Relaxed surfaces of GeMnGaFeCo2Ni2 (P-4m2)

Miller indices refer to the conventional cell with roughly a = 4.1 Å, c = 5.8 Å. A slab's termination, or an adsorbate's site, needn't be the most stable one. Unless it was free, the lattice is the bulk crystal's, which may come from another functional.

A (100) slab (6 Co, 3 Fe, 3 Ga, 3 Ge, 3 Mn and 6 Ni atoms, net moment 29.4 μB), relaxed in RPBE with the first 12 atoms held:
24
Lattice="4.161 0 0 0 5.7177 0 0 0 24.6825" pbc="T T F"
Ge 0 0.009 5.803
Fe 0 2.847 5.922
Co 2.08 1.42 5.964
Ni 2.08 4.302 5.971
Mn 2.08 0.004 7.978
Ni 0 1.422 7.986
Ga 2.08 2.856 7.962
Co 0 4.265 7.977
Ge 0 0 10.051
Co 2.08 1.466 10.051
Fe 0 2.859 10.051
Ni 2.08 4.296 10.051
Ni 0 1.421 12.11
Ga 2.08 2.864 12.148
Co 0 4.275 12.094
Mn 2.08 0.006 12.151
Fe 0 2.871 14.149
Co 2.08 1.465 14.235
Ni 2.08 4.29 14.228
Ge 0 5.714 14.201
Ni 0 1.473 16.106
Co 0 4.188 16.097
Mn 2.08 5.704 16.418
Ga 2.08 2.853 16.462

A (100) slab (6 Co, 3 Fe, 3 Ga, 3 Ge, 3 Mn and 6 Ni atoms, net moment 29.4 μB), relaxed in RPBE with the first 12 atoms held:
24
Lattice="4.161 0 0 0 5.7177 0 0 0 24.6825" pbc="T T F"
Ga 2.08 2.845 5.726
Mn 2.08 5.695 5.775
Ni 0 1.461 6.064
Co 0 4.182 6.08
Co 2.08 1.456 7.957
Fe 0 2.858 8.016
Ni 2.08 4.282 7.965
Ge 0 5.707 7.972
Mn 2.08 0 10.051
Ni 0 1.422 10.051
Ga 2.08 2.859 10.051
Co 0 4.252 10.051
Co 2.08 1.461 12.125
Fe 0 2.856 12.132
Ni 2.08 4.28 12.123
Ge 0 5.708 12.131
Ni 0 1.414 14.193
Ga 2.08 2.848 14.217
Co 0 4.256 14.204
Mn 2.08 5.713 14.196
Co 2.08 1.409 16.213
Ni 2.08 4.294 16.207
Fe 0 2.837 16.258
Ge 0 0.002 16.377

A (100) slab with C added as an adsorbate (1 C, 12 Co, 6 Fe, 6 Ga, 6 Ge, 6 Mn and 12 Ni atoms, net moment 56.7 μB), relaxed in RPBE with the first 24 atoms held:
49
Lattice="4.161 5.7177 0 -4.161 5.7177 0 0 0 24.6825" pbc="T T F"
Ge 0 0.009 5.803
Ge 0 5.727 5.803
Fe 0 2.847 5.922
Fe 0 8.565 5.922
Ni -2.08 4.302 5.971
Ni 2.08 4.302 5.971
Co -2.08 7.137 5.964
Co 2.08 7.137 5.964
Ni 0 1.422 7.986
Co 0 4.265 7.977
Mn -2.08 5.722 7.978
Mn 2.08 5.722 7.978
Ni 0 7.14 7.986
Ga -2.08 8.574 7.962
Ga 2.08 8.574 7.962
Co 0 9.982 7.977
Ge 0 0 10.051
Fe 0 2.859 10.051
Ni -2.08 4.296 10.051
Ni 2.08 4.296 10.051
Ge 0 5.718 10.051
Co -2.08 7.184 10.051
Co 2.08 7.184 10.051
Fe 0 8.577 10.051
Ni 0 1.417 12.076
Co 0 4.259 12.093
Ni 0 7.154 12.099
Co 0 9.982 12.094
Ga -2.079 2.86 12.173
Ga 2.079 2.86 12.173
Mn -2.078 5.721 12.156
Mn 2.078 5.721 12.156
Fe 0 2.794 14.139
Ge 0 11.433 14.148
Ge 0 5.726 14.18
Fe 0 8.628 14.171
Ni -2.031 4.304 14.259
Ni 2.031 4.304 14.259
Co -2.037 7.168 14.274
Co 2.037 7.168 14.274
Ni 0 1.359 16.111
Co 0 4.054 16.142
Co 0 10.044 16.09
Ni 0 7.415 16.263
Ga -2.069 2.879 16.447
Ga 2.069 2.879 16.447
Mn -1.977 5.721 16.48
Mn 1.977 5.721 16.48
C 0 5.68 16.881

A (100) slab with O added as an adsorbate (12 Co, 6 Fe, 6 Ga, 6 Ge, 6 Mn, 12 Ni and 1 O atoms, net moment 58.3 μB), relaxed in RPBE with the first 24 atoms held:
49
Lattice="4.161 5.7177 0 -4.161 5.7177 0 0 0 24.6825" pbc="T T F"
Ge 0 0.009 5.803
Ge 0 5.727 5.803
Fe 0 2.847 5.922
Fe 0 8.565 5.922
Ni -2.08 4.302 5.971
Ni 2.08 4.302 5.971
Co -2.08 7.137 5.964
Co 2.08 7.137 5.964
Ni 0 1.422 7.986
Co 0 4.265 7.977
Mn -2.08 5.722 7.978
Mn 2.08 5.722 7.978
Ni 0 7.14 7.986
Ga -2.08 8.574 7.962
Ga 2.08 8.574 7.962
Co 0 9.982 7.977
Ge 0 0 10.051
Fe 0 2.859 10.051
Ni -2.08 4.296 10.051
Ni 2.08 4.296 10.051
Ge 0 5.718 10.051
Co -2.08 7.184 10.051
Co 2.08 7.184 10.051
Fe 0 8.577 10.051
Ni -0.02 1.418 12.097
Co -0.02 4.254 12.093
Mn -2.095 5.721 12.148
Mn 2.057 5.721 12.149
Ni -0.02 7.156 12.092
Co -0.02 9.988 12.091
Ga 2.06 2.862 12.171
Ga 2.061 8.579 12.171
Ge -0.031 5.721 14.148
Fe -0.03 2.824 14.163
Ge 4.13 5.713 14.173
Fe -0.031 8.61 14.165
Ni -2.084 4.312 14.25
Ni 2.021 4.313 14.251
Co -2.087 7.157 14.256
Co 2.023 7.156 14.256
Ni -0.036 1.38 16.12
Co -0.034 4.06 16.142
Co -0.035 10.004 16.098
Ni -0.034 7.345 16.159
Ga 2.045 2.855 16.426
Ga 2.047 8.574 16.425
Mn -1.994 5.7 16.548
Mn 1.929 5.699 16.55
O -0.033 5.666 17.206

A (100) slab with O added as an adsorbate (12 Co, 6 Fe, 6 Ga, 6 Ge, 6 Mn, 12 Ni and 1 O atoms, net moment 59 μB), relaxed in RPBE with the first 24 atoms held:
49
Lattice="4.161 5.7177 0 -4.161 5.7177 0 0 0 24.6825" pbc="T T F"
Ga -2.08 8.563 5.726
Ga 2.08 8.563 5.726
Mn -2.08 5.695 5.775
Mn 2.08 5.695 5.775
Ni 0 1.461 6.064
Co 0 4.182 6.08
Ni 0 7.178 6.064
Co 0 9.9 6.08
Fe 0 2.858 8.016
Ni -2.08 4.282 7.965
Ni 2.08 4.282 7.965
Ge 0 5.707 7.972
Co -2.08 7.174 7.957
Co 2.08 7.174 7.957
Fe 0 8.575 8.016
Ge 0 11.425 7.972
Ni 0 1.422 10.051
Ga -2.08 2.859 10.051
Ga 2.08 2.859 10.051
Co 0 4.252 10.051
Mn -2.08 5.718 10.051
Mn 2.08 5.718 10.051
Ni 0 7.14 10.051
Co 0 9.969 10.051
Fe 0.001 2.857 12.141
Ni -2.085 4.281 12.139
Ni 2.087 4.289 12.11
Ge -4.159 5.716 12.14
Ge 0.001 5.699 12.137
Co -2.078 7.176 12.114
Co 2.08 7.176 12.136
Fe 0.005 8.571 12.117
Ni 0.012 1.425 14.22
Ga -2.053 2.842 14.236
Co 0.008 4.251 14.223
Mn -2.073 5.732 14.203
Mn 2.098 5.692 14.207
Ni 0.007 7.139 14.182
Ga -2.072 8.576 14.172
Co 0.015 9.953 14.193
Ni -2.041 4.334 16.207
Co 2.118 7.093 16.226
Ni 2.133 4.253 16.252
Ge 0.015 5.775 16.342
Co -1.998 7.231 16.25
Fe 0.132 8.557 16.271
Ge 0.025 11.384 16.326
Fe -0.044 2.845 16.361
O 1.483 2.826 17.437

A (100) slab (12 Co, 6 Fe, 6 Ga, 6 Ge, 6 Mn and 12 Ni atoms, net moment 58.9 μB), relaxed in RPBE with the first 24 atoms held:
48
Lattice="4.161 5.7177 0 -4.161 5.7177 0 0 0 24.6825" pbc="T T F"
Ge 0 0.009 5.803
Ge 0 5.727 5.803
Fe 0 2.847 5.922
Fe 0 8.565 5.922
Ni -2.08 4.302 5.971
Ni 2.08 4.302 5.971
Co -2.08 7.137 5.964
Co 2.08 7.137 5.964
Ni 0 1.422 7.986
Co 0 4.265 7.977
Mn -2.08 5.722 7.978
Mn 2.08 5.722 7.978
Ni 0 7.14 7.986
Ga -2.08 8.574 7.962
Ga 2.08 8.574 7.962
Co 0 9.982 7.977
Ge 0 0 10.051
Fe 0 2.859 10.051
Ni -2.08 4.296 10.051
Ni 2.08 4.296 10.051
Ge 0 5.718 10.051
Co -2.08 7.184 10.051
Co 2.08 7.184 10.051
Fe 0 8.577 10.051
Ni -0.012 1.417 12.109
Co -0.012 4.269 12.097
Ni -0.012 7.137 12.111
Co -0.012 9.989 12.095
Ga 2.068 2.86 12.152
Mn -2.092 5.721 12.153
Mn 2.068 5.721 12.153
Ga 2.068 8.578 12.152
Fe -0.019 2.863 14.154
Ni -2.099 4.287 14.233
Ni 2.059 4.287 14.233
Ge -0.019 5.711 14.206
Ge 4.142 5.712 14.198
Co -2.099 7.178 14.24
Co 2.059 7.178 14.24
Fe -0.019 8.589 14.151
Ni -0.022 1.462 16.112
Co -0.022 4.184 16.099
Ni -0.022 7.192 16.106
Co -0.022 9.912 16.101
Mn -2.101 5.704 16.412
Mn 2.058 5.703 16.412
Ga 2.06 2.85 16.466
Ga 2.058 8.569 16.467
